Relaxed point defects in NaSiS3Sr3 (I-43m)

Each is one defect in a periodic cell, named by the atoms that it adds and removes. Nearby atoms may have rearranged, and its site needn't be the most stable one. Unless it was free, the lattice is the bulk crystal's, which may come from another functional.

One S vacancy (Na8S23Si8Sr24), relaxed in r2SCAN:
63
Lattice="0 0 -11.9881 0 11.9881 0 11.9881 11.9881 -11.9881" pbc="T T T"
Si 11.138 12.85 -23.085
Sr 10.567 16.437 -22.55
Na 7.852 16.141 -19.83
S 7.571 13.384 -19.555
S 10.613 16.385 -19.551
Sr 10.532 13.396 -19.525
S 10.401 10.401 -19.388
Sr 10.441 19.398 -19.41
Si 6.87 6.87 -18.841
Si 6.86 17.135 -17.135
Sr 7.425 13.521 -16.551
S 10.424 13.561 -16.589
Sr 10.456 16.553 -16.556
Sr 10.56 10.56 -16.456
S 7.565 10.592 -16.411
S 10.592 19.553 -16.411
Na 7.845 7.845 -16.134
Na 10.151 13.826 -13.829
S 4.588 10.42 -13.563
S 7.397 13.558 -13.566
S 10.42 16.576 -13.563
Sr 4.565 7.423 -13.518
Sr 7.423 16.554 -13.518
S 4.424 4.424 -13.393
Sr 1.431 4.456 -13.414
S 7.564 7.564 -13.389
Sr 7.524 10.558 -13.414
Sr 4.456 13.42 -13.414
Sr 10.558 19.513 -13.414
Si 0.867 0.867 -12.806
Si 11.137 11.137 -12.825
Si 0.862 11.138 -11.097
Sr 1.422 7.534 -10.569
S 4.418 7.565 -10.585
Sr 4.449 10.567 -10.562
Sr 7.534 13.41 -10.569
S 7.565 16.406 -10.585
Sr 7.416 7.416 -10.452
S 1.563 4.606 -10.426
Sr 4.556 4.556 -10.444
S 7.387 10.413 -10.415
S 4.606 13.551 -10.426
S 10.413 19.375 -10.415
Na 10.134 10.134 -10.148
Na 1.846 1.846 -10.028
Na 4.153 7.852 -7.842
S 1.396 7.571 -7.567
S 4.397 10.613 -7.563
Sr 1.408 10.532 -7.537
Sr 1.56 4.606 -7.431
Sr 7.41 10.441 -7.422
Sr 4.606 13.548 -7.431
Si 5.154 5.154 -6.871
Si 5.147 6.86 -5.146
Sr 1.533 7.425 -4.563
S 1.573 10.424 -4.6
Sr 4.565 10.456 -4.567
Sr 1.427 1.427 -4.467
S 1.404 4.413 -4.442
S 4.413 13.392 -4.442
Na 4.154 4.154 -4.163
Na 1.838 10.151 -1.84
S 1.57 7.397 -1.578
